Relaxed crystal structures

Cu2ZnSnS4 (Pm), relaxed in r2SCAN:
{"group": "Pm", "cell": {"a": 6.301, "b": 3.824, "c": 6.44, "beta": 94.53}, "sites": [["Sn", "1a", 0, 0, 0], ["Zn", "1b", 0.5524, 0.5, -0.1387], ["Cu", "1a", 0.6132, 0, 0.3528], ["Cu", "1b", 0.1849, 0.5, 0.4738], ["S", "1a", 0.2535, 0, 0.3223], ["S", "1b", 0.7545, 0.5, 0.1827], ["S", "1a", 0.6887, 0, 0.7075], ["S", "1b", 0.1862, 0.5, 0.8157]]}

Cu2MgSnS4 (Pm), relaxed in r2SCAN:
{"group": "Pm", "cell": {"a": 6.407, "b": 3.734, "c": 6.22, "beta": 90.47}, "sites": [["Sn", "1a", 0, 0, 0], ["Mg", "1b", 0.5093, 0.5, 0.0242], ["Cu", "1a", 0.6659, 0, 0.4435], ["Cu", "1b", 0.1815, 0.5, 0.4443], ["S", "1a", 0.3282, 0, 0.2794], ["S", "1b", 0.8399, 0.5, 0.2793], ["S", "1a", 0.6618, 0, 0.801], ["S", "1b", 0.1804, 0.5, 0.7972]]}

Cu2ZnSiS4 (Pc), relaxed in r2SCAN:
{"group": "Pn", "cell": {"a": 7.373, "b": 6.368, "c": 6.112, "beta": 90.02}, "sites": [["Cu", "2a", 0.25, 0.3289, 0], ["Cu", "2a", 0.0004, 0.8462, -0.0049], ["Zn", "2a", 0.7463, 0.3254, 0.9947], ["Si", "2a", -0.0013, 0.1732, 0.4907], ["S", "2a", 0.0029, 0.1751, 0.8417], ["S", "2a", 0.9943, 0.8576, 0.3688], ["S", "2a", 0.2396, 0.3261, 0.3722], ["S", "2a", 0.7584, 0.3298, 0.3773]]}
